Relaxed crystal structures

ZnIn2SnSb4 (P4/mmm), relaxed in r2SCAN+rVV10:
{"group": "P4/mmm", "cell": {"a": 4.25, "c": 11.815}, "sites": [["Zn", "1a", 0, 0, 0], ["In", "2h", 0.5, 0.5, 0.2495], ["Sn", "1d", 0.5, 0.5, 0.5], ["Sb", "1b", 0, 0, 0.5], ["Sb", "1c", 0.5, 0.5, 0], ["Sb", "2g", 0, 0, 0.2374]]}

ZnIn2SnSb4 (Pc), relaxed in r2SCAN+rVV10:
{"group": "Pn", "cell": {"a": 9.035, "b": 7.807, "c": 7.443, "beta": 90.05}, "sites": [["Sn", "2a", 0.25, 0.3327, 0], ["In", "2a", 0.751, 0.3378, -0.0005], ["Zn", "2a", 0.0016, 0.8312, 0.0022], ["In", "2a", 0.4995, 0.8315, 0.0011], ["Sb", "2a", 0.2633, 0.3208, 0.3794], ["Sb", "2a", 0.7376, 0.3262, 0.3796], ["Sb", "2a", 0.0006, 0.8327, 0.3565], ["Sb", "2a", 0.5002, 0.8514, 0.3813]]}

ZnIn2SnSb4 (I-4), relaxed in r2SCAN+rVV10:
{"group": "I-4", "cell": {"a": 6.398, "c": 64.198}, "sites": [["Zn", "2a", 0, 0, 0], ["Sn", "2b", 0, 0, 0.5], ["Zn", "4f", 0, 0.5, 0.0481], ["Sn", "4f", 0, 0.5, 0.9518], ["Sn", "4e", 0, 0, 0.0966], ["Zn", "4e", 0, 0, 0.4039], ["In", "4f", 0, 0.5, 0.1464], ["In", "4f", 0, 0.5, 0.8537], ["In", "4e", 0, 0, 0.1981], ["In", "4e", 0, 0, 0.3018], ["In", "2c", 0, 0.5, 0.25], ["In", "2d", 0, 0.5, 0.75], ["Sb", "8g", 0.2256, 0.2498, 0.0241], ["Sb", "8g", 0.2487, 0.7254, 0.0722], ["Sb", "8g", 0.2633, 0.2639, 0.1203], ["Sb", "8g", 0.2503, 0.7499, 0.1722], ["Sb", "8g", 0.2499, 0.25, 0.2241]]}

ZnIn2SnSb4 (P-421m), relaxed in r2SCAN+rVV10:
{"group": "P-42_1m", "cell": {"a": 12.818, "c": 6.392}, "sites": [["Zn", "4e", 0.122, 0.622, 0.7497], ["Sn", "4e", 0.3764, 0.8764, 0.7507], ["In", "8f", 0.1278, 0.1267, 0.7494], ["Sb", "2a", 0, 0, 0], ["Sb", "2c", 0, 0.5, 0.9758], ["Sb", "4e", 0.2431, 0.7431, 0.9811], ["Sb", "8f", 0.2432, 0.5055, 0.5137]]}

ZnIn2SnSb4 (P-42c), relaxed in r2SCAN+rVV10:
{"group": "P-42c", "cell": {"a": 6.408, "c": 12.794}, "sites": [["Sn", "2e", 0, 0, 0], ["In", "2f", 0.5, 0.5, 0], ["Zn", "2b", 0.5, 0, 0.25], ["In", "2d", 0, 0.5, 0.25], ["Sb", "8n", 0.2643, 0.2388, 0.1316]]}
